Relaxed structures from a DFT study of interstitial Li at the antiphase boundary on (110) in InP (F-43m)

They can include metastable forms and reference structures, such as a clean host or a free molecule. Learned potentials proposed many of the starting structures, and made any amorphous part.

A guest at one site (In96LiP96, charge +1), relaxed in r2SCAN:
193
Lattice="0 11.8138 0 -12.5304 0 0 0 0 33.4291" pbc="T T T"
P -8.36 4.75 1.007
P -4.183 4.748 1.008
P -0.006 4.75 1.007
P -8.359 10.657 1.009
P -4.183 10.658 1.005
P -0.007 10.657 1.009
In -10.448 3.278 1.099
In -6.272 3.277 1.089
In -2.095 3.277 1.089
In -10.448 9.185 1.091
In -6.271 9.184 1.089
In -2.096 9.184 1.089
In -8.359 0.328 3.086
In -4.183 0.329 3.082
In -0.006 0.328 3.086
In -8.359 6.236 3.083
In -4.183 6.236 3.084
In -0.006 6.236 3.083
P -10.448 1.799 3.185
P -6.271 1.8 3.179
P -2.094 1.8 3.179
P -10.448 7.708 3.18
P -6.271 7.708 3.179
P -2.095 7.708 3.179
P -8.359 4.763 5.155
P -4.183 4.763 5.155
P -0.006 4.763 5.155
P -8.359 10.67 5.157
P -4.182 10.67 5.154
P -0.006 10.669 5.157
In -10.448 3.3 5.276
In -6.271 3.3 5.271
In -2.094 3.3 5.271
In -10.448 9.206 5.273
In -6.271 9.206 5.272
In -2.094 9.206 5.272
In -8.358 0.187 7.334
In -4.182 0.187 7.331
In -0.005 0.187 7.334
In -8.359 6.094 7.332
In -4.182 6.094 7.333
In -0.005 6.094 7.332
P -10.447 1.721 7.357
P -6.27 1.722 7.353
P -2.093 1.722 7.353
P -10.447 7.629 7.355
P -6.27 7.629 7.354
P -2.093 7.629 7.354
P -10.446 2.703 9.345
P -6.269 2.703 9.342
P -2.093 2.703 9.342
P -10.446 8.611 9.343
P -6.269 8.61 9.342
P -2.093 8.61 9.342
In -8.358 4.238 9.359
In -4.181 4.239 9.361
In -0.004 4.238 9.359
In -8.358 10.146 9.363
In -4.181 10.145 9.359
In -0.004 10.146 9.363
In -10.446 1.124 11.425
In -6.269 1.124 11.421
In -2.092 1.124 11.421
In -10.446 7.032 11.422
In -6.269 7.032 11.421
In -2.092 7.032 11.421
P -8.358 5.568 11.538
P -4.18 5.568 11.541
P -0.003 5.568 11.538
P -8.357 11.475 11.543
P -4.18 11.475 11.538
P -0.004 11.475 11.543
P -10.445 2.621 13.523
P -6.268 2.623 13.516
P -2.092 2.623 13.516
P -10.445 8.53 13.519
P -6.269 8.531 13.516
P -2.091 8.531 13.516
In -8.357 4.094 13.605
In -4.18 4.096 13.611
In -0.003 4.094 13.605
In -8.357 10.003 13.613
In -4.18 10.002 13.607
In -0.003 10.003 13.613
In -10.445 1.146 15.613
In -6.268 1.145 15.601
In -2.092 1.145 15.601
In -10.445 7.055 15.607
In -6.269 7.055 15.604
In -2.091 7.055 15.604
P -8.357 5.581 15.682
P -4.18 5.583 15.69
P -0.003 5.581 15.682
P -8.357 11.487 15.694
P -4.18 11.488 15.685
P -0.003 11.487 15.694
P -10.445 2.632 17.713
P -6.265 2.624 17.699
P -2.095 2.624 17.699
P -10.446 8.532 17.706
P -6.272 8.54 17.697
P -2.089 8.54 17.697
In -8.351 4.098 17.755
In -4.18 4.103 17.77
In -0.009 4.098 17.755
In -8.361 10.013 17.778
In -4.18 10.006 17.762
In 0.001 10.013 17.778
In -10.446 1.145 19.774
In -6.258 1.131 19.756
In -2.103 1.131 19.756
P -8.347 5.593 19.847
P -0.014 5.593 19.847
In -10.446 7.056 19.777
In -6.255 7.066 19.766
In -2.106 7.066 19.766
P -4.181 5.577 19.875
P -8.358 11.492 19.887
P -4.181 11.466 19.872
P -0.003 11.491 19.887
P -10.447 2.648 21.882
P -6.236 2.577 21.856
P -2.127 2.577 21.856
In -8.265 4.075 21.883
In -0.098 4.075 21.883
P -10.446 8.532 21.852
P -6.272 8.521 21.858
P -2.089 8.521 21.857
In -4.181 4.089 21.964
In -8.354 9.996 21.973
In -4.181 9.989 21.973
In -0.007 9.996 21.973
Li -10.447 4.27 23.806
In -6.253 7.212 24.041
In -2.112 7.212 24.041
In -10.446 1.264 24.07
In -6.263 1.284 24.059
In -2.1 1.284 24.06
P -12.528 5.647 24.062
P -8.366 5.646 24.062
P -4.182 5.646 24.063
In -10.447 7.28 24.06
P -8.354 11.561 24.074
P -4.181 11.552 24.07
P -0.008 11.561 24.074
In -6.266 3.136 26.088
In -2.097 3.136 26.088
P -12.522 4.665 26.07
P -8.372 4.664 26.07
P -4.182 4.679 26.061
In -6.276 9.039 26.101
In -2.09 9.039 26.1
In -10.448 9.071 26.134
P -8.354 10.588 26.069
P -4.183 10.572 26.061
P -0.011 10.588 26.069
In -10.447 3.049 26.235
In -8.328 0.321 28.18
In -4.183 0.335 28.157
In -0.038 0.321 28.18
In -4.183 6.246 28.16
In -8.36 6.25 28.167
In -0.005 6.25 28.167
P -6.265 1.813 28.267
P -2.101 1.813 28.267
P -10.448 7.714 28.28
P -6.271 7.712 28.271
P -2.094 7.712 28.27
P -10.449 1.746 28.355
P -8.357 4.752 30.25
P -4.183 4.754 30.248
P -0.01 4.752 30.25
P -4.183 10.658 30.247
P -8.354 10.649 30.263
P -0.013 10.649 30.263
In -10.448 3.295 30.389
In -6.268 3.278 30.355
In -2.099 3.278 30.355
In -10.448 9.186 30.363
In -6.266 9.178 30.358
In -2.101 9.178 30.358
In -4.183 0.321 32.35
In -8.357 0.323 32.358
In -0.01 0.323 32.358
P -10.448 1.793 32.438
P -6.27 1.797 32.423
P -2.096 1.797 32.423
In -8.359 6.23 32.354
In -4.183 6.225 32.354
In -0.008 6.23 32.354
P -10.449 7.701 32.427
P -6.269 7.7 32.427
P -2.098 7.7 32.427

A guest at one site (In96LiP96, charge +1), relaxed in r2SCAN:
193
Lattice="0 11.8138 0 -12.5304 0 0 0 0 33.4291" pbc="T T T"
In -10.432 3.277 1.045
In -2.091 3.277 1.045
P -12.527 4.743 1.003
P -8.347 4.751 0.989
P -4.177 4.751 0.989
P -8.353 10.649 0.987
P -4.17 10.649 0.987
P -12.527 10.656 0.996
In -6.262 3.272 1.059
In -10.443 9.176 1.068
In -6.262 9.183 1.052
In -2.081 9.176 1.068
In -8.341 6.243 3.047
In -4.185 6.243 3.047
In -12.528 0.319 3.066
In -8.338 0.309 3.056
In -4.188 0.309 3.056
P -10.43 1.782 3.137
P -2.096 1.782 3.137
In -12.528 6.23 3.065
P -6.263 1.798 3.165
P -10.441 7.697 3.177
P -6.263 7.722 3.162
P -2.085 7.697 3.177
P -8.319 4.797 5.147
P -4.21 4.797 5.147
P -8.356 10.668 5.147
P -4.173 10.668 5.147
P 0.001 10.657 5.142
In -10.349 3.299 5.174
In -2.18 3.299 5.174
P 0 4.727 5.174
In -6.265 3.286 5.254
In -10.438 9.193 5.263
In -6.264 9.2 5.263
In -2.091 9.193 5.263
Li 0.001 3.106 7.097
In 0 0.095 7.35
In -8.335 0.162 7.332
In -4.196 0.162 7.331
In -8.348 6.092 7.349
In -4.185 6.091 7.35
P -10.45 1.728 7.353
P -6.266 1.729 7.353
P -2.081 1.728 7.353
In -0.001 6.111 7.361
P -10.44 7.628 7.364
P -6.267 7.637 7.36
P -2.094 7.628 7.364
P -10.459 2.711 9.361
P -6.269 2.696 9.351
P -2.078 2.711 9.36
In -8.353 4.24 9.379
In -4.184 4.239 9.378
P -10.441 8.6 9.359
P -6.269 8.616 9.351
P -2.097 8.601 9.359
In -8.362 10.15 9.391
In -4.177 10.15 9.391
In -0.004 10.118 9.424
In -0.004 4.326 9.526
In -6.27 7.04 11.448
In -10.448 1.126 11.458
In -6.27 1.13 11.45
In -2.093 1.126 11.458
In -10.415 7.054 11.47
In -2.125 7.054 11.47
P -8.353 5.562 11.557
P -4.188 5.562 11.557
P -0.005 5.63 11.646
P -8.359 11.478 11.56
P -4.182 11.478 11.561
P -0.005 11.475 11.569
P -10.445 2.624 13.54
P -6.271 2.622 13.538
P -2.097 2.624 13.54
P -6.271 8.532 13.536
In -8.356 4.098 13.645
In -4.186 4.098 13.645
P -10.441 8.541 13.553
P -2.1 8.541 13.553
In -8.353 10.011 13.648
In -4.188 10.011 13.648
In -0.006 4.081 13.68
In -0.006 10.004 13.652
In -10.446 1.145 15.644
In -2.096 1.145 15.645
In -6.271 1.151 15.644
In -10.444 7.053 15.648
In -6.271 7.055 15.639
In -2.097 7.053 15.648
P -8.358 5.579 15.713
P -4.184 5.579 15.713
P -0.005 5.583 15.728
P -8.356 11.489 15.717
P -4.185 11.489 15.717
P -0.006 11.488 15.717
P -10.447 2.626 17.726
P -6.27 2.628 17.727
P -2.093 2.626 17.726
P -10.446 8.533 17.728
P -6.27 8.532 17.724
P -2.094 8.533 17.728
In -8.358 4.099 17.808
In -4.182 4.099 17.808
In -0.005 4.098 17.818
In -8.357 10.005 17.809
In -4.183 10.005 17.809
In -0.005 10.005 17.81
In -10.445 1.14 19.802
In -6.269 1.141 19.803
In -2.093 1.14 19.802
In -10.445 7.048 19.805
In -6.269 7.047 19.801
In -2.093 7.048 19.805
P -8.357 5.576 19.898
P -4.18 5.576 19.898
P -0.004 5.577 19.904
P -8.357 11.482 19.898
P -4.181 11.482 19.898
P -0.004 11.482 19.898
P -10.444 2.613 21.874
P -6.267 2.613 21.874
P -2.091 2.613 21.874
P -10.444 8.521 21.876
P -6.267 8.52 21.873
P -2.091 8.52 21.876
In -8.356 4.076 21.99
In -4.179 4.076 21.99
In -0.002 4.076 21.995
In -8.355 9.984 21.991
In -4.179 9.984 21.991
In -0.002 9.984 21.991
In -6.266 7.189 24.05
In -10.443 1.282 24.051
In -6.266 1.282 24.051
In -2.089 1.282 24.051
P -8.354 5.654 24.072
P -4.177 5.654 24.072
P 0 5.655 24.076
In -10.442 7.189 24.053
In -2.089 7.189 24.053
P -8.354 11.561 24.073
P -4.177 11.561 24.073
P 0 11.561 24.074
In -10.44 3.138 26.078
In -6.263 3.137 26.08
In -2.086 3.138 26.078
P -12.528 4.673 26.065
P -8.351 4.673 26.061
P -4.174 4.673 26.061
In -10.439 9.044 26.082
In -6.263 9.044 26.078
In -2.086 9.044 26.082
P -12.528 10.579 26.062
P -8.351 10.579 26.061
P -4.174 10.579 26.061
In -12.526 0.343 28.141
In -8.35 0.344 28.14
In -4.173 0.344 28.14
In -12.526 6.252 28.145
In -8.349 6.251 28.14
In -4.173 6.251 28.14
P -10.438 1.807 28.257
P -6.261 1.808 28.259
P -2.084 1.807 28.257
P -10.438 7.715 28.262
P -6.261 7.715 28.257
P -2.085 7.715 28.262
P -12.526 4.754 30.242
P -8.349 4.752 30.235
P -4.173 4.752 30.235
P -12.526 10.659 30.238
P -8.35 10.659 30.235
P -4.172 10.659 30.235
In -10.438 3.281 30.324
In -6.261 3.279 30.33
In -2.084 3.281 30.324
In -10.438 9.186 30.332
In -6.261 9.188 30.326
In -2.083 9.186 30.332
In -12.526 0.32 32.326
In -8.35 0.32 32.323
In -4.172 0.32 32.323
In -12.526 6.23 32.332
In -8.349 6.23 32.32
In -4.173 6.23 32.32
P -10.438 1.794 32.401
P -6.261 1.793 32.409
P -2.084 1.794 32.401
P -10.438 7.702 32.413
P -6.261 7.702 32.404
P -2.084 7.702 32.413
